Relaxed surfaces of CuTa2O6 (P42/mnm)

Miller indices refer to the conventional cell with roughly a = 4.8 Å, c = 9.2 Å. A slab's termination, or an adsorbate's site, needn't be the most stable one. Unless it was free, the lattice is the bulk crystal's, which may come from another functional.

A (100) slab (8 Cu, 48 O and 16 Ta atoms), relaxed in r2SCAN with the first 40 atoms held:
72
Lattice="4.6962 0 0 0 9.2675 0 0 0 33.2589" pbc="T T F"
O 0.962 1.657 11.721
O 0.962 7.611 11.721
O 3.31 2.977 12.146
O 3.31 6.29 12.146
O 3.262 0 12.194
Ta 2.348 1.561 13.107
Cu 2.348 4.634 13.109
Ta 2.348 7.707 13.107
O 1.434 0 14.022
O 1.386 2.977 14.069
O 1.386 6.291 14.069
O 3.735 1.657 14.494
O 3.782 4.634 14.541
O 3.735 7.611 14.494
Cu 0 0 15.454
Ta 0 3.073 15.456
Ta 0 6.195 15.456
O 0.962 1.657 16.417
O 0.914 4.634 16.369
O 0.962 7.611 16.417
O 3.31 2.977 16.842
O 3.31 6.29 16.842
O 3.262 0 16.89
Ta 2.348 1.561 17.803
Cu 2.348 4.634 17.805
Ta 2.348 7.707 17.803
O 1.434 0 18.718
O 1.386 2.977 18.765
O 1.386 6.291 18.765
O 3.735 1.657 19.19
O 3.782 4.634 19.237
O 3.735 7.611 19.19
Cu 0 0 20.15
Ta 0 3.073 20.152
Ta 0 6.195 20.152
O 0.962 1.657 21.113
O 0.914 4.634 21.065
O 0.962 7.611 21.113
O 3.31 2.977 21.538
O 3.31 6.29 21.538
O 2.789 3.015 7.37
O 2.789 6.253 7.37
O 2.92 0 7.45
Cu 2.089 4.634 8.265
Ta 2.409 1.591 8.441
Ta 2.409 7.677 8.441
O 1.222 0 9.251
O 1.207 3.014 9.252
O 1.207 6.253 9.252
O 3.68 1.668 9.787
O 3.68 7.599 9.787
O 3.779 4.634 9.988
Cu 0.017 0 10.749
Ta 0.011 3.115 10.785
Ta 0.011 6.153 10.785
O 0.978 4.634 11.684
O 3.326 0 21.575
Ta 2.359 1.519 22.474
Cu 2.365 4.634 22.51
Ta 2.359 7.749 22.474
O 1.431 0 23.271
O 1.332 2.965 23.472
O 1.332 6.302 23.472
O 3.555 1.62 24.007
O 3.57 4.634 24.008
O 3.555 7.648 24.007
Ta 0.061 3.043 24.818
Ta 0.061 6.224 24.818
Cu 4.437 0 24.994
O 0.572 4.634 25.809
O 0.441 1.619 25.889
O 0.441 7.649 25.889

A (110) slab (16 Cu, 96 O and 32 Ta atoms), relaxed in r2SCAN with the first 60 atoms held:
144
Lattice="9.2675 0 0 0 13.2825 0 0 0 27.5817" pbc="T T F"
Cu 0 -0.001 12.13
Ta 3.073 0 12.131
Ta 6.195 0 12.131
O 0 2.028 12.131
O 2.977 1.96 12.131
O 6.29 1.96 12.131
Ta 1.561 3.32 12.131
Cu 4.634 3.321 12.131
Ta 7.707 3.32 12.131
O 0 4.613 12.131
O 2.977 4.68 12.131
O 6.291 4.68 12.131
Cu 0 6.64 12.13
Ta 3.073 6.641 12.131
Ta 6.195 6.641 12.131
O 2.977 8.601 12.131
O 6.29 8.601 12.131
O 0 8.669 12.131
Ta 1.561 9.961 12.131
Cu 4.634 9.962 12.131
Ta 7.707 9.961 12.131
O 0 11.254 12.131
O 2.977 11.321 12.131
O 6.291 11.321 12.131
O 4.634 -0.001 13.423
O 4.634 6.641 13.423
O 1.657 -0.001 13.49
O 7.611 -0.001 13.49
O 1.657 6.641 13.49
O 7.611 6.641 13.49
O 1.657 3.32 14.091
O 7.611 3.32 14.091
O 1.657 9.961 14.091
O 7.611 9.961 14.091
O 4.634 3.32 14.159
O 4.634 9.961 14.159
Ta 1.561 -0.001 15.451
Cu 4.634 0 15.452
Ta 7.707 -0.001 15.451
O 0 1.292 15.451
O 2.977 1.359 15.451
O 6.291 1.359 15.451
Cu 0 3.319 15.45
Ta 3.073 3.32 15.451
Ta 6.195 3.32 15.451
O 0 5.348 15.451
O 2.977 5.281 15.451
O 6.29 5.281 15.451
Ta 1.561 6.64 15.451
Cu 4.634 6.641 15.452
Ta 7.707 6.64 15.451
O 0 7.933 15.451
O 2.977 8 15.451
O 6.291 8 15.451
Cu 0 9.96 15.45
Ta 3.073 9.961 15.451
Ta 6.195 9.961 15.451
O 2.977 11.922 15.451
O 6.29 11.922 15.451
O 0 11.99 15.451
O 4.634 3.32 7.546
O 4.634 9.962 7.546
O 1.567 3.319 7.584
O 7.701 3.319 7.584
O 1.567 9.961 7.584
O 7.701 9.961 7.584
O 0 1.206 8.609
O 3.023 1.259 8.57
O 6.244 1.259 8.57
Ta 3.049 3.32 8.642
Ta 6.218 3.32 8.642
O 0 5.434 8.611
O 3.022 5.382 8.571
O 6.245 5.382 8.571
O 0 7.847 8.609
O 3.023 7.9 8.57
O 6.244 7.9 8.57
Ta 3.049 9.961 8.642
Ta 6.218 9.961 8.642
O 3.022 12.023 8.571
O 6.245 12.023 8.571
O 0 12.075 8.611
Cu 4.634 0 8.721
Cu 4.634 6.641 8.721
Cu 0 3.32 8.774
Cu 0 9.962 8.774
Ta 1.565 0 8.891
Ta 7.703 0 8.891
Ta 1.565 6.641 8.891
Ta 7.703 6.641 8.891
O 1.633 3.32 10.149
O 4.634 3.32 10.118
O 7.634 3.32 10.149
O 1.633 9.961 10.149
O 4.634 9.962 10.118
O 7.634 9.961 10.149
O 1.614 0 10.715
O 7.654 0 10.715
O 1.614 6.641 10.715
O 7.654 6.641 10.715
O 4.634 -0.001 10.909
O 4.634 6.64 10.909
O 4.634 3.32 16.673
O 4.634 9.961 16.673
O 1.614 3.32 16.866
O 7.654 3.32 16.866
O 1.614 9.961 16.866
O 7.654 9.961 16.866
O 1.633 0 17.433
O 7.634 0 17.433
O 1.633 6.641 17.433
O 7.634 6.641 17.433
O 4.634 -0.001 17.463
O 4.634 6.641 17.463
Ta 1.565 3.321 18.69
Ta 7.703 3.321 18.69
Ta 1.565 9.962 18.69
Ta 7.703 9.962 18.69
Cu 0 0 18.809
Cu 0 6.642 18.809
Ta 3.049 0 18.939
Ta 6.218 0 18.939
Cu 4.634 3.32 18.861
Ta 3.049 6.641 18.939
Ta 6.218 6.641 18.939
Cu 4.634 9.962 18.861
O 0 2.114 18.975
O 3.022 2.061 19.01
O 6.245 2.061 19.01
O 0 4.528 18.969
O 3.023 4.579 19.011
O 6.245 4.579 19.011
O 3.022 8.702 19.01
O 6.245 8.702 19.01
O 0 8.756 18.975
O 0 11.169 18.969
O 3.023 11.221 19.011
O 6.245 11.221 19.011
O 4.634 0 20.036
O 1.567 6.639 19.999
O 4.634 6.641 20.036
O 7.7 6.639 19.999
O 1.567 13.281 19.999
O 7.7 13.281 19.999

A (111) slab (16 Cu, 96 O and 32 Ta atoms), relaxed in r2SCAN with the first 54 atoms held:
144
Lattice="10.3894 0 0 4.2456 12.5857 0 0 0 27.9562" pbc="T T F"
O 8.056 0.786 11.694
O 10.179 7.079 11.694
Ta 5.813 5.047 11.889
Ta 7.936 11.34 11.889
O 1.597 2.965 12.069
O 3.72 9.258 12.069
Cu 6.144 1.43 12.414
O 6.792 3.353 12.415
O 7.618 5.802 12.415
Cu 8.267 7.723 12.414
O 8.915 9.646 12.415
O 9.741 12.095 12.415
O 2.424 6.19 12.761
O 4.546 12.483 12.761
Ta 8.597 4.108 12.942
Ta 10.72 10.401 12.942
O 4.231 2.076 13.137
O 6.354 8.369 13.137
O 9.426 2.393 13.419
O 10.295 4.97 13.419
O 11.549 8.686 13.419
O 12.418 11.263 13.419
Ta 8.885 0.507 13.452
Ta 11.008 6.799 13.452
O 5.101 5.287 13.702
O 7.223 11.58 13.702
Cu 11.339 3.184 13.979
Cu 13.461 9.477 13.979
O 7.187 1.079 14.254
O 9.31 7.372 14.254
O 1.992 1.396 14.537
O 2.862 3.973 14.537
Ta 3.403 5.86 14.505
O 4.115 7.689 14.537
O 4.985 10.266 14.537
Ta 5.526 12.153 14.505
O 8.056 4.29 14.82
O 10.179 10.583 14.82
Ta 3.69 2.259 15.015
Ta 5.813 8.551 15.015
O 9.864 0.176 15.195
O 11.987 6.469 15.195
O 4.669 0.565 15.541
O 5.496 3.014 15.541
Cu 6.144 4.935 15.54
O 6.792 6.857 15.541
O 7.618 9.307 15.541
Cu 8.267 11.228 15.54
O 10.69 3.402 15.887
O 12.813 9.694 15.887
Ta 6.475 1.319 16.068
Ta 8.597 7.612 16.068
O 4.231 5.581 16.263
O 6.354 11.873 16.263
O 7.251 4.691 7.025
O 9.372 10.983 7.026
O 5.416 3.2 7.939
Cu 8.737 4.457 7.949
O 7.538 9.493 7.939
Cu 10.859 10.749 7.95
O 4.456 0.554 8.048
O 6.579 6.847 8.048
O 10.186 3.471 8.402
Ta 5.743 5.103 8.395
O 12.309 9.764 8.402
Ta 7.865 11.397 8.395
Ta 5.815 1.606 8.815
O 4.046 5.627 8.769
Ta 7.938 7.9 8.815
O 6.168 11.921 8.77
O 9.129 6.141 8.868
O 11.252 12.433 8.869
O 7.735 2.127 9.115
O 9.857 8.42 9.115
O 2.374 2.662 9.698
O 4.497 8.955 9.698
Ta 8.575 0.6 9.909
Ta 10.697 6.893 9.909
O 10.387 1.246 10.026
O 6.489 4.799 10.047
O 11.505 5.143 10.018
O 12.51 7.538 10.025
O 8.611 11.092 10.047
O 13.628 11.435 10.018
Ta 10.914 3.268 10.056
Ta 13.037 9.561 10.056
O 5.165 1.84 10.523
Cu 3.164 5.879 10.528
O 7.288 8.133 10.523
Cu 5.286 12.172 10.529
O 9.409 3.746 11.197
O 11.532 10.039 11.197
O 4.083 4.266 11.315
O 6.206 10.558 11.316
O 2.986 0.477 11.389
Ta 3.252 2.419 11.351
O 5.109 6.77 11.389
Ta 5.375 8.712 11.351
Ta 9.021 3.995 16.472
Ta 11.144 10.288 16.472
O 8.177 2.169 16.63
O 9.508 5.901 16.603
O 10.3 8.462 16.63
O 11.631 12.194 16.603
O 2.823 2.545 16.825
O 4.946 8.837 16.825
Cu 9.164 0.409 17.143
Cu 11.287 6.702 17.143
O 7.148 4.68 17.347
O 9.271 10.973 17.347
O 0.518 1.179 17.943
Ta 1.353 3.102 17.863
O 1.857 5.027 17.875
O 2.641 7.472 17.944
Ta 3.476 9.395 17.863
O 3.98 11.319 17.875
O 5.909 1.407 17.963
Ta 3.665 5.84 18.007
O 8.031 7.7 17.963
Ta 5.788 12.133 18.007
O 9.79 3.633 18.294
O 11.913 9.926 18.294
O 3.146 0.233 18.76
O 5.269 6.525 18.76
O 4.423 4.269 19.042
Ta 6.427 4.891 19.025
O 6.546 10.562 19.042
Ta 8.55 11.184 19.025
Cu 8.861 2.44 19.395
Cu 10.983 8.732 19.394
O 1.946 2.893 19.567
O 4.069 9.186 19.567
O 6.99 3.224 19.684
O 9.112 9.516 19.684
Ta 6.293 1.275 19.807
Ta 8.415 7.568 19.807
Cu 3.695 2.769 20.035
Cu 5.817 9.063 20.035
O 7.689 5.781 20.055
O 9.813 12.074 20.055
O 8.092 0.966 20.19
O 10.214 7.258 20.187
O 5.045 2.034 20.971
O 7.168 8.328 20.971

A (210) slab (12 Cu, 72 O and 24 Ta atoms, net moment 1 μB), relaxed in r2SCAN with the first 44 atoms held:
108
Lattice="9.2675 0 0 0 10.5005 0 0 0 28.1712" pbc="T T F"
O 4.634 5.891 11.714
Ta 1.561 9.45 11.89
Ta 7.707 9.45 11.89
Cu 4.634 9.451 11.891
O 1.657 2.53 12.131
O 4.634 2.508 12.066
O 7.611 2.53 12.131
O 0 8.224 12.299
O 2.977 8.16 12.32
O 6.29 8.16 12.32
Cu 0 6.299 12.94
Ta 3.073 6.3 12.941
Ta 6.195 6.3 12.941
O 0 4.376 13.582
O 2.977 4.44 13.561
O 6.291 4.44 13.561
O 1.657 10.07 13.751
O 4.634 10.091 13.814
O 7.611 10.07 13.751
Ta 1.561 3.149 13.991
Ta 7.707 3.149 13.991
Cu 4.634 3.151 13.991
O 1.657 6.73 14.231
O 4.634 6.708 14.166
O 7.611 6.73 14.231
O 0 1.924 14.399
O 2.977 1.859 14.421
O 6.29 1.859 14.421
Ta 3.073 -0.001 15.041
Ta 6.195 -0.001 15.041
Cu 0 10.499 15.04
O 0 8.576 15.682
O 2.977 8.64 15.661
O 6.291 8.64 15.661
O 1.657 3.77 15.851
O 4.634 3.791 15.915
O 7.611 3.77 15.851
Ta 1.561 7.35 16.091
Ta 7.707 7.35 16.091
Cu 4.634 7.351 16.091
O 1.657 0.429 16.331
O 4.634 0.408 16.267
O 7.611 0.429 16.331
O 0 6.124 16.499
O 4.634 8.385 7.556
O 1.656 8.848 7.589
O 7.611 8.848 7.589
Ta 3.029 8.319 8.645
Ta 6.238 8.319 8.645
Cu 0 8.817 8.723
O 2.759 6.46 8.839
O 6.508 6.46 8.839
O 0 6.364 9.117
O 1.535 1.617 9.685
O 7.733 1.617 9.685
O 4.634 1.722 9.655
Ta 1.529 5.327 9.815
Ta 7.739 5.327 9.815
O 2.864 3.952 9.956
O 6.403 3.952 9.956
O 0 4.077 9.968
O 1.623 8.807 10.04
O 4.634 8.845 9.981
O 7.645 8.807 10.04
Cu 4.634 4.513 10.322
Ta 3.007 1.964 10.703
Ta 6.26 1.964 10.703
Cu 0 2.075 10.822
O 3.012 0.191 11.479
O 6.255 0.191 11.479
O 0 0.101 11.565
O 1.646 5.914 11.558
O 7.622 5.914 11.558
O 2.97 6.045 16.542
O 6.298 6.045 16.542
Cu 0 4.201 17.092
Ta 3.111 4.235 17.128
Ta 6.157 4.235 17.128
O 0 2.37 17.849
O 1.614 8.006 17.94
O 7.654 8.006 17.94
O 2.992 2.375 17.955
O 6.275 2.375 17.955
O 4.634 8.03 17.96
Ta 1.585 1.029 18.065
Ta 7.683 1.029 18.065
Cu 4.634 1.117 18.265
O 4.634 4.6 18.292
O 1.675 4.611 18.486
O 7.592 4.611 18.486
O 0 0.077 18.725
O 3.021 -0.001 18.771
O 6.246 -0.001 18.771
Cu 0 8.354 19.318
Ta 3.052 8.431 19.388
Ta 6.215 8.431 19.388
O 3.028 6.596 20.023
O 6.24 6.596 20.023
O 0 6.511 20.182
Ta 1.576 5.16 20.27
Ta 7.691 5.16 20.27
O 1.556 8.885 20.346
O 7.712 8.885 20.346
O 4.634 8.882 20.388
Cu 4.634 5.41 20.546
O 0 4.143 20.821
O 3.001 4.396 21.116
O 6.266 4.396 21.116

A (210) slab (12 Cu, 72 O and 24 Ta atoms, net moment 1.6 μB), relaxed in r2SCAN with the first 44 atoms held:
108
Lattice="9.2675 0 0 0 10.5005 0 0 0 28.1712" pbc="T T F"
O 4.634 5.891 11.714
Ta 1.561 9.45 11.89
Ta 7.707 9.45 11.89
Cu 4.634 9.451 11.891
O 1.657 2.53 12.131
O 4.634 2.508 12.066
O 7.611 2.53 12.131
O 0 8.224 12.299
O 2.977 8.16 12.32
O 6.29 8.16 12.32
Cu 0 6.299 12.94
Ta 3.073 6.3 12.941
Ta 6.195 6.3 12.941
O 0 4.376 13.582
O 2.977 4.44 13.561
O 6.291 4.44 13.561
O 1.657 10.07 13.751
O 4.634 10.091 13.814
O 7.611 10.07 13.751
Ta 1.561 3.149 13.991
Ta 7.707 3.149 13.991
Cu 4.634 3.151 13.991
O 1.657 6.73 14.231
O 4.634 6.708 14.166
O 7.611 6.73 14.231
O 0 1.924 14.399
O 2.977 1.859 14.421
O 6.29 1.859 14.421
Ta 3.073 -0.001 15.041
Ta 6.195 -0.001 15.041
Cu 0 10.499 15.04
O 0 8.576 15.682
O 2.977 8.64 15.661
O 6.291 8.64 15.661
O 1.657 3.77 15.851
O 4.634 3.791 15.915
O 7.611 3.77 15.851
Ta 1.561 7.35 16.091
Ta 7.707 7.35 16.091
Cu 4.634 7.351 16.091
O 1.657 0.429 16.331
O 4.634 0.408 16.267
O 7.611 0.429 16.331
O 0 6.124 16.499
O 4.634 8.383 7.561
O 1.656 8.841 7.589
O 7.612 8.841 7.589
Ta 3.028 8.315 8.648
Ta 6.24 8.315 8.648
Cu 0 8.818 8.723
O 2.759 6.457 8.844
O 6.508 6.457 8.844
O 0 6.335 9.101
O 1.532 1.61 9.692
O 7.735 1.61 9.692
O 4.634 1.709 9.657
Ta 1.531 5.315 9.816
Ta 7.737 5.315 9.816
O 2.866 3.942 9.944
O 6.402 3.942 9.944
O 0 4.063 9.994
O 1.62 8.808 10.04
O 4.634 8.841 9.985
O 7.647 8.808 10.04
Cu 4.634 4.52 10.318
Ta 3.011 1.963 10.705
Ta 6.256 1.963 10.705
Cu 0 2.072 10.827
O 3.017 0.188 11.48
O 6.25 0.188 11.48
O 0 0.107 11.564
O 1.652 5.912 11.553
O 7.615 5.912 11.553
O 2.968 6.045 16.548
O 6.3 6.045 16.548
Cu 0 4.2 17.096
Ta 3.109 4.23 17.128
Ta 6.159 4.23 17.128
O 0 2.351 17.88
O 1.619 8.014 17.943
O 7.648 8.014 17.943
O 2.979 2.374 17.952
O 6.288 2.374 17.952
O 4.634 8.036 17.966
Ta 1.58 1.023 18.066
Ta 7.687 1.023 18.066
Cu 4.634 1.113 18.264
O 4.634 4.595 18.293
O 1.678 4.609 18.494
O 7.59 4.609 18.494
O 0 0.034 18.71
O 3.012 10.496 18.785
O 6.256 10.496 18.785
Cu 0 8.364 19.319
Ta 3.054 8.444 19.388
Ta 6.214 8.444 19.388
O 3.034 6.607 20.03
O 6.234 6.607 20.03
O 0 6.542 20.119
Ta 1.587 5.181 20.267
Ta 7.68 5.181 20.267
O 1.551 8.876 20.357
O 4.634 8.887 20.393
O 7.717 8.876 20.357
Cu 4.634 5.412 20.538
O 0 4.213 20.867
O 3.005 4.397 21.103
O 6.262 4.397 21.103
